Relaxed point defects in Ag2Li7As3 (P63/m)

Each is one defect in a periodic cell, named by the atoms that it adds and removes. Nearby atoms may have rearranged, and its site needn't be the most stable one. Unless it was free, the lattice is the bulk crystal's, which may come from another functional.

One interstitial H atom (Ag12As18HLi42, charge +1), loosely relaxed in r2SCAN+rVV10:
73
Lattice="7.6627 0 -7.7789 -3.8314 6.6361 -7.7789 3.8314 6.6361 7.7789" pbc="T T T"
Ag 3.778 6.587 -13.354
Li 5.195 8.989 -12.359
Li 5.038 4.198 -12.314
As 5.085 4.377 -9.713
As 1.235 6.739 -9.739
As 5.208 8.83 -9.703
Ag 3.842 6.638 -9.411
Li 2.507 4.276 -8.453
Li -1.126 6.593 -8.454
Li 6.564 6.721 -8.459
Li 6.204 2.269 -8.399
Li 2.328 8.893 -8.396
Li 6.478 10.904 -8.437
Li 4.879 4.635 -7.155
Li 4.803 9.156 -7.172
Li 1.401 6.57 -7.126
Li 7.732 4.352 -6.467
Ag 3.876 2.236 -6.158
Ag 7.674 8.786 -6.094
Ag -0.096 8.886 -6.12
As 6.335 6.542 -5.851
As 6.467 2.268 -5.803
As 2.502 4.416 -5.848
As -1.251 6.537 -5.85
As 2.542 8.932 -5.799
As 6.317 10.995 -5.838
Li 0.018 4.396 -5.711
Ag 3.712 6.673 -5.469
Li 3.838 11.057 -5.314
H 7.232 5.63 -4.927
Li 8.963 6.811 -4.571
Li 4.979 0.328 -4.535
Li 1.582 2.233 -4.525
Li 5.03 4.158 -4.53
Li 1.045 6.905 -4.532
Li 5.365 8.845 -4.508
Li 1.104 10.833 -4.51
Li 2.505 4.718 -3.252
Li -1.525 6.518 -3.263
Li 6.405 11.403 -3.272
Li 6.627 2.12 -3.185
Li 2.777 8.695 -3.228
Li 6.237 6.471 -3.147
Li 3.805 2.223 -2.207
Li 0.004 8.889 -2.202
Li 7.647 8.896 -2.216
As 8.867 6.748 -1.974
As 1.232 6.755 -1.957
Ag 3.878 11.039 -2.021
As 1.348 2.186 -1.947
As 5.083 4.34 -1.938
Ag 0.034 4.417 -1.903
As 5.182 8.805 -1.949
As 1.265 11.011 -1.939
Ag 7.689 4.397 -1.82
Ag 3.84 6.593 -1.697
Li 2.491 8.994 -0.657
Li 2.617 4.187 -0.616
Li 6.529 6.728 -0.615
Li 1.131 1.798 0.587
Li 9.042 6.486 0.639
Li 1.735 6.673 0.564
Li 5.141 4.613 0.672
Li 5.016 8.722 0.654
Li 1.223 11.216 0.661
As 2.508 4.517 1.968
As 6.505 6.562 1.955
As 2.586 8.895 1.955
Ag 3.937 6.682 2.226
Li 6.194 6.488 4.527
Li 2.463 4.672 4.554
Li 2.804 8.759 4.554
Ag 3.818 6.618 6.042

One interstitial H atom (Ag12As18HLi42, charge -1), relaxed in r2SCAN+rVV10:
73
Lattice="7.6627 0 -7.7789 -3.8314 6.6361 -7.7789 3.8314 6.6361 7.7789" pbc="T T T"
Ag 3.808 6.644 -14.106
Li 1.571 6.706 -12.355
Li 4.836 4.712 -12.343
Li 4.947 8.437 -12.318
Ag 3.823 6.608 -10.013
As 5.105 4.369 -9.767
As 1.217 6.743 -9.766
As 5.149 8.837 -9.762
Li 6.553 1.995 -8.475
Li 2.62 4.677 -8.458
Li 6.163 6.597 -8.469
Li 2.724 8.645 -8.473
Li 6.445 11.36 -8.454
Li -1.623 6.582 -8.441
Li 5.174 4.265 -7.134
Li 1.055 6.697 -7.126
Li 5.228 8.99 -7.142
Ag 3.804 6.675 -6.44
As 6.423 2.251 -5.908
As 2.445 4.441 -5.907
As -1.292 6.526 -5.881
As 6.433 6.535 -5.911
As 2.528 8.946 -5.935
As 6.303 11.111 -5.881
Ag 3.816 2.257 -5.672
Ag -0.073 8.836 -5.655
Li 3.836 11.024 -5.684
Li -0.008 4.412 -5.619
Li 7.658 4.397 -5.61
Ag 7.588 8.867 -5.639
Li 9.216 6.721 -4.555
Li 4.71 4.981 -4.509
Li 1.899 6.7 -4.476
Li 4.828 8.272 -4.489
H 3.81 6.679 -4.179
Li 6.237 2.459 -3.315
Li 2.42 4.241 -3.26
Li -1.023 6.505 -3.303
Li 6.573 6.529 -3.273
Li 2.51 9.109 -3.282
Li 6.138 10.904 -3.309
Ag 3.82 6.649 -2.388
As 1.317 2.162 -1.986
As 8.865 6.735 -1.981
As 1.219 11.016 -1.988
As 5.046 4.364 -1.941
As 1.204 6.751 -1.919
As 5.167 8.875 -1.926
Ag 7.647 4.417 -1.753
Li -0.04 8.885 -1.836
Li 7.635 8.896 -1.835
Li 3.785 2.239 -1.683
Ag 0.055 4.413 -1.721
Ag 3.816 11.078 -1.71
Li 2.779 8.563 -0.665
Li 2.684 4.86 -0.63
Li 6.023 6.6 -0.649
Li 1.357 2.4 0.618
Li 5.144 4.238 0.618
Li 1.066 6.746 0.645
Li 8.718 6.733 0.609
Li 5.214 9.031 0.629
Li 1.308 10.85 0.61
Ag 3.83 6.668 1.571
As 2.477 4.471 1.927
As 6.423 6.553 1.936
As 2.558 8.907 1.916
Li 4.873 4.667 3.212
Li 5.023 8.528 3.221
Li 2.35 4.284 4.492
Li 6.572 6.538 4.522
Li 2.523 9.079 4.497
Ag 3.786 6.615 5.437

One interstitial H atom (Ag12As18HLi42, atomic moments summing to 0.3 μB), relaxed in r2SCAN+rVV10:
73
Lattice="7.6627 0 -7.7789 -3.8314 6.6361 -7.7789 3.8314 6.6361 7.7789" pbc="T T T"
Ag 3.795 6.579 -13.244
Li 5.211 9.009 -12.361
Li 5.064 4.159 -12.308
Li 2.641 4.856 -11.061
Li 6.034 6.528 -11.057
Li 2.839 8.632 -10.97
As 5.087 4.384 -9.714
As 1.258 6.741 -9.723
As 5.22 8.824 -9.728
Ag 3.853 6.644 -9.257
Li 6.604 6.683 -8.466
Li 6.218 2.332 -8.393
Li 2.456 4.254 -8.434
Li -1.064 6.569 -8.434
Li 2.32 8.975 -8.382
Li 6.404 10.87 -8.441
Li 4.804 4.739 -7.172
Li 4.821 8.926 -7.18
Li 1.575 6.625 -7.126
Li 7.717 4.354 -6.391
Ag 3.866 2.246 -6.21
Ag 7.655 8.771 -6.145
Ag -0.094 8.877 -6.143
As 6.313 6.532 -5.887
As 6.319 10.988 -5.852
As 6.461 2.244 -5.801
Li 0.018 4.396 -5.818
As 2.498 4.419 -5.839
As -1.256 6.54 -5.846
As 2.53 8.923 -5.798
Li 3.831 11.057 -5.538
Ag 3.754 6.667 -5.333
H 7.202 5.718 -4.855
Li 8.91 6.81 -4.575
Li 4.926 0.323 -4.525
Li 1.607 2.279 -4.512
Li 5.045 4.112 -4.529
Li 1.032 6.878 -4.525
Li 5.353 8.908 -4.489
Li 1.156 10.806 -4.513
Li 2.589 4.805 -3.269
Li 6.101 6.488 -3.188
Li 2.812 8.626 -3.237
Li 3.805 2.219 -2.189
Li 0.01 8.883 -2.239
Li 7.652 8.897 -2.19
Ag 3.888 11.042 -2.095
Ag 0.047 4.416 -1.976
As 8.886 6.745 -1.971
As 1.35 2.167 -1.94
As 5.068 4.346 -1.939
Ag 7.683 4.397 -1.948
As 1.245 6.753 -1.947
As 5.191 8.802 -1.937
As 1.265 11.007 -1.937
Ag 3.838 6.608 -1.615
Li 2.562 4.175 -0.624
Li 6.583 6.683 -0.629
Li 2.477 9.029 -0.648
Li 1.098 1.726 0.583
Li 5.001 4.724 0.648
Li 9.171 6.554 0.634
Li 1.813 6.671 0.556
Li 4.983 8.588 0.643
Li 1.137 11.286 0.649
As 6.484 6.585 1.949
As 2.509 4.515 1.963
As 2.572 8.899 1.959
Ag 3.916 6.691 2.351
Li 2.544 4.739 4.539
Li 6.104 6.499 4.523
Li 2.838 8.673 4.548
Ag 3.819 6.611 6.163
